Relaxed crystal structures

NaLaSe2 (R-3m), relaxed in HSEsol:
{"group": "R-3m", "cell": {"a": 4.326, "c": 20.563}, "sites": [["Na", "3a", 0, 0, 0], ["La", "3b", 0, 0, 0.5], ["Se", "6c", 0, 0, 0.2464]]}

RbLaSe2 (R-3m), relaxed in HSEsol:
{"group": "R-3m", "cell": {"a": 4.414, "c": 23.564}, "sites": [["Rb", "3a", 0, 0, 0], ["La", "3b", 0, 0, 0.5], ["Se", "6c", 0, 0, 0.2345]]}

LaSeBr (R-3m), relaxed in HSEsol:
{"group": "R-3m", "cell": {"a": 4.806, "c": 30.276}, "sites": [["La", "6c", 0, 0, 0.1031], ["Se", "6c", 0, 0, 0.2016], ["Br", "6c", 0, 0, 0.3839]]}

LaSeI (R-3m), relaxed in HSEsol:
{"group": "R-3m", "cell": {"a": 4.854, "c": 33.249}, "sites": [["La", "6c", 0, 0, 0.1094], ["Se", "6c", 0, 0, 0.1993], ["I", "6c", 0, 0, 0.3858]]}

LaAcSe2I2 (R-3m), relaxed in HSEsol:
{"group": "R-3m", "cell": {"a": 4.944, "c": 66.721}, "sites": [["La", "6c", 0, 0, 0.0536], ["Ac", "6c", 0, 0, 0.4447], ["Se", "6c", 0, 0, 0.0981], ["Se", "6c", 0, 0, 0.3985], ["I", "6c", 0, 0, 0.1927], ["I", "6c", 0, 0, 0.3074]]}

RbLaBr4 (R-3m), relaxed in HSEsol:
{"group": "R-3m", "cell": {"a": 5.295, "c": 26.594}, "sites": [["La", "3a", 0, 0, 0], ["Rb", "3b", 0, 0, 0.5], ["Br", "6c", 0, 0, 0.1089], ["Br", "6c", 0, 0, 0.3597]]}

CsLaBr4 (R-3m), relaxed in HSEsol:
{"group": "R-3m", "cell": {"a": 5.322, "c": 27.906}, "sites": [["La", "3a", 0, 0, 0], ["Cs", "3b", 0, 0, 0.5], ["Br", "6c", 0, 0, 0.1037], ["Br", "6c", 0, 0, 0.358]]}

RbLaI2Br2 (R-3m), relaxed in r2SCAN:
{"group": "R-3m", "cell": {"a": 5.369, "c": 30.56}, "sites": [["La", "3a", 0, 0, 0], ["Rb", "3b", 0, 0, 0.5], ["I", "6c", 0, 0, 0.1043], ["Br", "6c", 0, 0, 0.3559]]}

TlLaBr4 (R-3m), relaxed in r2SCAN:
{"group": "R-3m", "cell": {"a": 5.336, "c": 26.038}, "sites": [["La", "3a", 0, 0, 0], ["Tl", "3b", 0, 0, 0.5], ["Br", "6c", 0, 0, 0.1124], ["Br", "6c", 0, 0, 0.3623]]}

Rb2LaIBr4 (R-3m), relaxed in HSEsol:
{"group": "R-3m", "cell": {"a": 5.273, "c": 38.958}, "sites": [["La", "3a", 0, 0, 0], ["I", "3b", 0, 0, 0.5], ["Rb", "6c", 0, 0, 0.2194], ["Br", "6c", 0, 0, 0.0744], ["Br", "6c", 0, 0, 0.3147]]}

Rb3LaI2Br4 (R-3m), relaxed in HSEsol:
{"group": "R-3m", "cell": {"a": 5.212, "c": 52.997}, "sites": [["La", "3a", 0, 0, 0], ["Rb", "3b", 0, 0, 0.5], ["Rb", "6c", 0, 0, 0.4184], ["I", "6c", 0, 0, 0.2075], ["Br", "6c", 0, 0, 0.055], ["Br", "6c", 0, 0, 0.3479]]}

Cs2NaLaBr6 (Fm-3m), relaxed in HSEsol:
{"group": "Fm-3m", "cell": {"a": 11.497}, "sites": [["Cs", "8c", 0.25, 0.25, 0.25], ["Na", "4a", 0, 0, 0], ["La", "4b", 0.5, 0.5, 0.5], ["Br", "24e", 0.2489, 0, 0]]}

Cs2NaLaBr6 (I4/m), relaxed in HSEsol:
{"group": "I4/m", "cell": {"a": 7.996, "c": 11.738}, "sites": [["La", "2a", 0, 0, 0], ["Na", "2b", 0, 0, 0.5], ["Cs", "4d", 0, 0.5, 0.25], ["Br", "4e", 0, 0, 0.2479], ["Br", "8h", 0.3071, 0.1929, 0]]}
